Relaxed crystal structures

LiCr5S8 (F-43m), relaxed in r2SCAN:
{"group": "F-43m", "cell": {"a": 10.032}, "sites": [["Li", "4a", 0, 0, 0], ["Cr", "4c", 0.25, 0.25, 0.25], ["Cr", "16e", 0.6286, 0.6286, 0.6286], ["S", "16e", 0.384, 0.384, 0.384], ["S", "16e", 0.8642, 0.8642, 0.8642]]}
